Relaxed structures: TiN(001) on Nb2C(01−11) (anti-CdI2 structure)

The metal film is strained to fit the substrate, and the learned potential PET-MAD placed it. DFT then relaxed the substrate's upper half and the film's two nearest planes, with the rest of the film rigid.

The substrate's slab alone (12 C and 24 Nb atoms), relaxed in r2SCAN+rVV10:
36
Lattice="1.5635 5.6613 0 -9.3808 0 0 0 0 26.9152" pbc="T T F"
Nb -7.818 1.067 5.521
Nb -4.691 1.067 5.521
Nb -1.564 1.067 5.521
C -6.254 2.538 5.5
C -3.127 2.538 5.5
C 0 2.538 5.5
Nb -7.817 4.019 5.826
Nb -4.69 4.019 5.826
Nb -1.563 4.019 5.826
Nb -6.254 2.35 7.8
Nb -3.126 2.35 7.8
Nb 0 2.35 7.8
C -7.817 3.886 7.972
C -4.69 3.886 7.972
C -1.563 3.886 7.972
Nb -6.254 5.413 8.168
Nb -3.127 5.413 8.168
Nb 0 5.413 8.168
Nb -7.817 3.654 10.154
Nb -4.69 3.654 10.154
Nb -1.563 3.654 10.154
C -6.254 5.181 10.35
C -3.127 5.181 10.35
C 0 5.181 10.35
Nb -6.254 1.056 10.523
Nb -3.127 1.056 10.523
Nb 0 1.056 10.523
Nb -6.253 5.051 12.498
Nb -3.127 5.051 12.498
Nb 0 5.051 12.498
C -6.252 0.87 12.825
C -3.125 0.87 12.825
C 0.002 0.87 12.825
Nb -7.815 2.341 12.804
Nb -4.688 2.341 12.804
Nb -1.561 2.341 12.804

The strained film alone (24 N and 24 Ti atoms), relaxed in r2SCAN+rVV10:
48
Lattice="1.5635 5.6613 0 -9.3808 0 0 0 0 26.9152" pbc="T T F"
N -0.091 0.232 15.038
N -2.957 1.175 15.038
N -5.823 2.119 15.038
N 0.691 3.063 15.038
N -2.175 4.006 15.038
N -5.042 4.95 15.038
Ti -4.781 0.232 15.197
Ti -7.647 1.175 15.197
Ti -1.133 2.119 15.197
Ti -3.999 3.062 15.197
Ti -6.866 4.006 15.197
Ti -0.351 4.95 15.197
N -4.781 0.232 17.193
Ti -0.091 0.232 17.206
N -7.647 1.175 17.193
Ti -2.957 1.176 17.206
Ti -5.823 2.119 17.206
N -1.133 2.119 17.193
N -3.999 3.062 17.193
Ti 0.691 3.063 17.206
N -6.866 4.006 17.193
Ti -2.175 4.006 17.206
Ti -5.042 4.95 17.206
N -0.351 4.95 17.193
Ti -4.781 0.232 19.323
N -0.091 0.232 19.324
Ti -7.648 1.175 19.323
N -2.957 1.175 19.324
N -5.824 2.119 19.324
Ti -1.133 2.119 19.323
Ti -4 3.063 19.323
N 0.691 3.063 19.324
Ti -6.866 4.006 19.323
N -2.176 4.006 19.324
N -5.042 4.95 19.324
Ti -0.352 4.95 19.323
N -4.781 0.232 21.436
Ti -0.091 0.232 21.436
N -7.648 1.175 21.436
Ti -2.957 1.175 21.436
Ti -5.824 2.119 21.436
N -1.133 2.119 21.436
N -4 3.063 21.436
Ti 0.691 3.063 21.436
N -6.866 4.006 21.436
Ti -2.176 4.006 21.436
Ti -5.042 4.95 21.436
N -0.352 4.95 21.436
